Relaxed crystal structures

BaHgTe2 (I4/mcm), relaxed in r2SCAN+rVV10:
{"group": "I4/mcm", "cell": {"a": 8.387, "c": 8.707}, "sites": [["Ba", "4a", 0, 0, 0.25], ["Hg", "4d", 0, 0.5, 0], ["Te", "8h", 0.2217, 0.7217, 0]]}

Hg2Cd2TeSe3 (C2), relaxed in r2SCANh:
{"group": "I2", "cell": {"a": 6.24, "b": 6.244, "c": 12.49, "beta": 89.92}, "sites": [["Cd", "4c", 0.7353, 0.9905, 0.8683], ["Hg", "4c", 0.2533, 0.5119, 0.8738], ["Te", "2a", 0, 0.244, 0], ["Se", "2b", 0.5, 0.7544, 0], ["Se", "4c", 0.5001, 0.2549, 0.7504]]}

LiHg2GaTe4 (I-4), relaxed in r2SCAN+rVV10:
{"group": "I-4", "cell": {"a": 6.328, "c": 12.712}, "sites": [["Hg", "2a", 0, 0, 0], ["Hg", "2c", 0, 0.5, 0.25], ["Li", "2d", 0, 0.5, 0.75], ["Ga", "2b", 0, 0, 0.5], ["Te", "8g", 0.2736, 0.2556, 0.1237]]}

LiHg2InTe4 (I-4), relaxed in r2SCAN+rVV10:
{"group": "I-4", "cell": {"a": 6.436, "c": 12.958}, "sites": [["Hg", "2a", 0, 0, 0], ["Hg", "2c", 0, 0.5, 0.25], ["Li", "2d", 0, 0.5, 0.75], ["In", "2b", 0, 0, 0.5], ["Te", "8g", 0.2604, 0.244, 0.1285]]}
